Relaxed point defects in Al4SiC4 (P63mc)

Each is one defect in a periodic cell, named by the atoms that it adds and removes. Nearby atoms may have rearranged, and its site needn't be the most stable one. Unless it was free, the lattice is the bulk crystal's, which may come from another functional.

One interstitial As atom (Al56AsC56Si14, charge -3), loosely relaxed in r2SCAN:
127
Lattice="-6.5521 -5.6743 0 -8.1901 2.8371 0 -1.638 2.8371 -21.687" pbc="T T T"
Al -11.465 -0.931 -20.003
Al -9.825 1.914 -20.003
Al -3.268 1.904 -20.002
Al -8.193 4.739 -20.003
Al -8.205 -0.937 -19.904
Al -13.087 1.895 -19.909
Al -6.547 1.926 -19.917
C -8.188 -2.844 -19.655
C -13.109 -0.014 -19.657
C -9.851 0.033 -19.657
C -11.447 2.862 -19.657
C -8.206 2.86 -19.653
C -4.886 2.86 -19.658
C -6.551 0.016 -19.638
Si -8.214 -2.845 -17.798
Si -13.096 -0.01 -17.8
Si -9.854 0.019 -17.801
Si -6.55 0.021 -17.788
Si -11.43 2.846 -17.8
Si -8.194 2.887 -17.794
Si -4.899 2.873 -17.803
C -8.272 -0.977 -17.315
C -13.002 1.856 -17.311
C -6.542 2.016 -17.303
C -11.459 -0.934 -17.164
C -9.793 1.907 -17.156
C -3.282 1.888 -17.161
C -14.745 -0.906 -17.149
Al -8.553 -1.16 -15.358
Al -12.713 1.672 -15.353
Al -6.547 2.204 -15.331
Al -3.324 1.863 -15.155
Al -14.755 -0.889 -15.14
Al -11.433 -0.918 -15.148
As -6.552 -0.083 -15.072
Al -9.79 1.849 -15.149
C -8.231 -2.875 -14.176
C -13.095 -0.038 -14.153
C -3.255 -0.017 -14.157
C -8.184 2.843 -14.197
C -4.923 2.844 -14.172
C -9.824 -0.014 -14.135
Al -13.114 -1.926 -13.152
C -6.539 -0.036 -13.191
Al -9.838 3.752 -13.182
Al -9.829 -1.916 -13.15
Al -11.477 0.926 -13.145
Al -8.232 0.923 -13.053
Al -6.56 -1.974 -13.042
Al -4.865 0.926 -13.043
C -13.099 -1.948 -11.225
C -9.828 -1.925 -11.226
Al -6.551 -0.04 -11.171
C -11.487 0.9 -11.222
C -1.64 0.902 -11.248
C -6.562 -1.996 -11.112
C -8.249 0.935 -11.12
C -4.857 0.932 -11.111
Al -8.208 -2.896 -10.839
Al -13.105 -0.062 -10.836
Al -9.851 -0.039 -10.838
Al -3.255 -0.048 -10.836
Al -8.199 2.814 -10.844
Al -4.903 2.808 -10.838
Al -6.559 -1.894 -9.077
Al -8.163 0.888 -9.08
Al -4.947 0.887 -9.078
Al -13.107 -1.937 -9
Al -9.83 -1.931 -8.998
Al -11.475 0.905 -9.001
Al -1.64 0.905 -8.99
C -11.467 -2.879 -8.682
C -8.193 -2.875 -8.684
C -13.111 -0.04 -8.685
C -9.829 -0.037 -8.685
C -3.279 -0.04 -8.684
C -8.191 2.795 -8.684
C -6.555 -0.037 -8.631
Si -11.462 -2.887 -6.836
Si -8.182 -2.875 -6.836
Si -4.921 -2.878 -6.839
Si -9.822 -0.036 -6.838
Si -6.55 -0.041 -6.821
Si -3.283 -0.038 -6.836
Si -8.188 2.786 -6.837
C -13.109 -1.939 -6.246
C -9.83 -1.933 -6.245
C -6.557 -1.944 -6.226
C -11.476 0.902 -6.246
C -8.204 0.906 -6.225
C -4.912 0.905 -6.223
C -1.644 0.901 -6.249
Al -13.109 -1.915 -4.301
Al -9.837 -1.913 -4.3
Al -6.556 -1.919 -4.29
Al -3.285 -1.916 -4.301
Al -8.197 0.923 -4.29
Al -4.917 0.92 -4.287
Al -1.641 0.924 -4.302
C -8.194 -2.853 -3.328
C -4.913 -2.852 -3.328
C -11.468 -2.846 -3.328
C -9.833 -0.015 -3.326
C -6.553 -0.014 -3.323
C -3.275 -0.014 -3.327
C -8.191 2.825 -3.327
Al -9.824 -3.782 -2.354
Al -8.188 -0.949 -2.355
Al -1.638 -0.945 -2.355
Al -6.548 1.894 -2.354
Al -6.543 -3.782 -2.344
Al -4.909 -0.953 -2.342
Al -11.47 -0.941 -2.342
C -9.827 -3.763 -0.45
C -8.188 -0.926 -0.453
C -1.636 -0.927 -0.453
C -6.552 1.912 -0.452
C -6.549 -3.76 -0.438
C -11.469 -0.924 -0.436
C -4.912 -0.93 -0.437
Al -6.553 -5.649 -0.11
Al -11.468 -2.814 -0.108
Al -8.185 -2.82 -0.107
Al -4.915 -2.821 -0.068
Al -9.833 0.014 -0.11
Al -6.546 0.015 -0.112
Al -3.278 0.014 -0.109

One interstitial As atom (Al56AsC56Si14, charge -1), relaxed in r2SCAN:
127
Lattice="-6.5521 -5.6743 0 -8.1901 2.8371 0 -1.638 2.8371 -21.687" pbc="T T T"
Al -11.462 -0.933 -20.004
Al -13.096 1.895 -20.007
Al -9.829 1.894 -20.004
Al -6.548 1.897 -20.009
Al -8.183 -0.921 -19.919
Al -3.291 1.89 -19.914
Al -8.171 4.723 -19.914
C -8.188 -2.832 -19.653
C -13.085 0.016 -19.663
C -9.842 0.014 -19.662
C -6.523 0.016 -19.664
C -11.464 2.822 -19.663
C -8.191 2.814 -19.665
C -4.934 2.86 -19.664
Si -8.19 -2.829 -17.814
Si -13.067 -0.001 -17.812
Si -9.834 0.043 -17.81
Si -6.534 0.029 -17.814
Si -11.492 2.821 -17.812
Si -8.179 2.822 -17.814
Si -4.938 2.85 -17.814
C -14.65 -0.988 -17.319
C -8.18 -0.842 -17.316
C -3.355 1.85 -17.322
C -11.428 -0.938 -17.167
C -13.114 1.882 -17.165
C -9.827 1.927 -17.168
C -6.542 1.902 -17.163
Al -14.399 -1.123 -15.365
Al -8.183 -0.565 -15.361
Al -3.585 1.697 -15.369
Al -11.366 -0.961 -15.169
Al -4.961 -1.008 -15.168
Al -6.545 1.896 -15.155
Al -9.842 1.98 -15.171
As -8.181 -2.841 -15.06
C -13.056 -0.033 -14.194
C -6.541 0.024 -14.189
C -3.318 -0.015 -14.197
C -9.807 0.053 -14.194
C -8.167 2.828 -14.191
C -4.923 2.833 -14.191
C -8.185 -2.834 -13.182
Al -11.461 0.946 -13.177
Al -13.12 -1.888 -13.139
Al -8.182 0.933 -13.141
Al -4.906 0.958 -13.146
Al -9.86 -1.874 -13.031
Al -6.517 -1.87 -13.027
Al -9.834 3.744 -13.033
C -11.462 0.943 -11.258
C -13.119 -1.896 -11.229
C -8.177 0.928 -11.23
C -4.904 0.957 -11.235
Al -8.185 -2.839 -11.134
C -9.884 -1.858 -11.118
C -6.486 -1.862 -11.115
C -1.64 0.874 -11.119
Al -13.075 -0.008 -10.835
Al -9.831 0.022 -10.837
Al -6.53 0.015 -10.831
Al -3.29 -0.021 -10.835
Al -8.181 2.813 -10.832
Al -4.933 2.839 -10.832
Al -9.8 -1.905 -9.08
Al -6.573 -1.908 -9.079
Al -1.638 0.976 -9.079
Al -13.107 -1.892 -8.998
Al -11.463 0.945 -8.983
Al -8.185 0.941 -8.997
Al -4.908 0.949 -8.993
C -11.462 -2.833 -8.691
C -8.186 -2.836 -8.654
C -13.101 -0.001 -8.691
C -9.823 0 -8.691
C -6.545 -0.001 -8.691
C -3.273 0.002 -8.691
C -8.19 2.836 -8.692
Si -11.456 -2.835 -6.849
Si -8.183 -2.84 -6.843
Si -4.915 -2.838 -6.848
Si -9.821 -0.012 -6.848
Si -6.542 -0.01 -6.849
Si -3.263 0.001 -6.848
Si -8.191 2.834 -6.85
C -13.108 -1.896 -6.257
C -11.467 0.94 -6.261
C -8.19 0.936 -6.258
C -4.911 0.943 -6.258
C -9.835 -1.893 -6.244
C -6.546 -1.893 -6.243
C -1.637 0.933 -6.243
Al -13.107 -1.89 -4.32
Al -9.834 -1.888 -4.314
Al -6.552 -1.892 -4.312
Al -3.277 -1.887 -4.323
Al -8.192 0.949 -4.32
Al -4.921 0.949 -4.321
Al -1.64 0.945 -4.313
C -11.468 -2.834 -3.339
C -8.189 -2.834 -3.337
C -4.911 -2.834 -3.339
C -9.827 0.008 -3.34
C -6.551 0.006 -3.339
C -3.277 0.003 -3.34
C -8.187 2.841 -3.34
Al -9.826 -3.778 -2.351
Al -11.464 -0.937 -2.351
Al -8.185 -0.938 -2.351
Al -4.907 -0.937 -2.35
Al -6.546 -3.783 -2.34
Al -1.629 -0.939 -2.341
Al -6.552 1.9 -2.34
C -9.826 -3.773 -0.458
C -11.464 -0.937 -0.459
C -8.188 -0.935 -0.458
C -4.911 -0.936 -0.457
C -6.549 -3.777 -0.444
C -1.633 -0.934 -0.446
C -6.553 1.902 -0.444
Al -11.471 -2.832 -0.108
Al -8.184 -2.832 -0.109
Al -4.915 -2.832 -0.11
Al -9.827 0.015 -0.107
Al -6.552 0.014 -0.107
Al -3.269 0.007 -0.108
Al -8.189 2.844 -0.072

One interstitial As atom (Al56AsC56Si14, charge -2, atomic moments summing to 0.2 μB), loosely relaxed in r2SCAN:
127
Lattice="-6.5521 -5.6743 0 -8.1901 2.8371 0 -1.638 2.8371 -21.687" pbc="T T T"
Al -11.458 -0.921 -20.001
Al -13.093 1.905 -20.002
Al -9.826 1.904 -20.001
Al -6.546 1.908 -20.004
Al -8.18 -0.909 -19.915
Al -3.287 1.901 -19.904
Al -8.168 4.734 -19.91
C -8.184 -2.82 -19.653
C -13.081 0.026 -19.664
C -9.838 0.025 -19.659
C -6.52 0.026 -19.665
C -11.46 2.832 -19.663
C -8.189 2.825 -19.665
C -4.931 2.872 -19.666
Si -8.183 -2.816 -17.808
Si -13.063 0.008 -17.806
Si -6.532 0.04 -17.809
Si -9.827 0.054 -17.801
Si -11.489 2.832 -17.806
Si -8.176 2.832 -17.808
Si -4.934 2.86 -17.81
C -14.644 -0.976 -17.322
C -8.174 -0.827 -17.313
C -3.35 1.862 -17.327
C -11.423 -0.927 -17.166
C -13.11 1.889 -17.17
C -9.826 1.939 -17.162
C -6.539 1.91 -17.173
Al -14.367 -1.141 -15.367
Al -3.636 1.684 -15.373
Al -8.183 -0.59 -15.349
Al -11.401 -0.968 -15.159
Al -4.963 -0.974 -15.164
Al -6.524 1.922 -15.157
Al -9.843 1.977 -15.155
As -8.195 -2.883 -15.068
C -13.072 -0.01 -14.175
C -9.814 0.04 -14.199
C -6.556 0.025 -14.181
C -3.318 -0.019 -14.185
C -8.178 2.823 -14.171
C -4.916 2.842 -14.153
C -8.176 -2.846 -13.191
Al -11.468 0.939 -13.184
Al -8.191 0.935 -13.154
Al -4.912 0.951 -13.154
Al -13.118 -1.889 -13.148
Al -9.863 -1.887 -13.049
Al -6.508 -1.883 -13.042
Al -9.834 3.73 -13.041
C -11.464 0.933 -11.255
Al -8.186 -2.848 -11.162
C -13.123 -1.904 -11.228
C -8.18 0.92 -11.231
C -4.908 0.947 -11.233
C -9.883 -1.869 -11.125
C -6.49 -1.872 -11.118
C -1.644 0.869 -11.117
Al -13.078 -0.015 -10.844
Al -9.832 0.01 -10.848
Al -6.535 0.003 -10.843
Al -3.291 -0.029 -10.845
Al -8.186 2.805 -10.842
Al -4.934 2.832 -10.845
Al -9.798 -1.917 -9.09
Al -6.578 -1.918 -9.088
Al -1.64 0.971 -9.086
Al -13.109 -1.901 -9.008
Al -11.464 0.936 -8.995
Al -8.188 0.932 -9.008
Al -4.912 0.94 -9.005
C -11.463 -2.842 -8.693
C -13.103 -0.009 -8.69
C -9.825 -0.01 -8.691
C -6.548 -0.01 -8.69
C -3.276 -0.007 -8.69
C -8.192 2.828 -8.691
C -8.188 -2.844 -8.645
Si -11.457 -2.843 -6.851
Si -8.192 2.825 -6.85
Si -8.184 -2.849 -6.837
Si -4.916 -2.846 -6.848
Si -9.823 -0.02 -6.849
Si -6.544 -0.018 -6.849
Si -3.265 -0.007 -6.848
C -13.109 -1.905 -6.255
C -11.468 0.932 -6.258
C -8.191 0.927 -6.255
C -4.912 0.935 -6.255
C -9.837 -1.901 -6.24
C -6.545 -1.901 -6.238
C -1.639 0.923 -6.239
Al -13.107 -1.895 -4.316
Al -9.832 -1.893 -4.309
Al -6.55 -1.895 -4.307
Al -3.275 -1.891 -4.318
Al -8.191 0.945 -4.316
Al -4.919 0.946 -4.317
Al -1.639 0.94 -4.309
C -11.466 -2.835 -3.337
C -8.187 -2.834 -3.336
C -4.909 -2.835 -3.337
C -9.825 0.006 -3.338
C -6.55 0.007 -3.338
C -3.276 0.002 -3.338
C -8.186 2.84 -3.338
Al -9.822 -3.774 -2.353
Al -11.462 -0.933 -2.353
Al -8.183 -0.933 -2.353
Al -4.905 -0.933 -2.352
Al -6.544 -3.779 -2.342
Al -1.627 -0.935 -2.343
Al -6.551 1.905 -2.342
C -9.822 -3.762 -0.458
C -11.46 -0.926 -0.459
C -8.185 -0.924 -0.458
C -4.908 -0.925 -0.457
C -6.546 -3.765 -0.445
C -1.63 -0.922 -0.446
C -6.55 1.914 -0.444
Al -6.548 -5.656 -0.07
Al -11.467 -2.822 -0.107
Al -8.18 -2.82 -0.108
Al -4.912 -2.822 -0.107
Al -9.824 0.027 -0.105
Al -6.55 0.025 -0.106
Al -3.266 0.018 -0.105
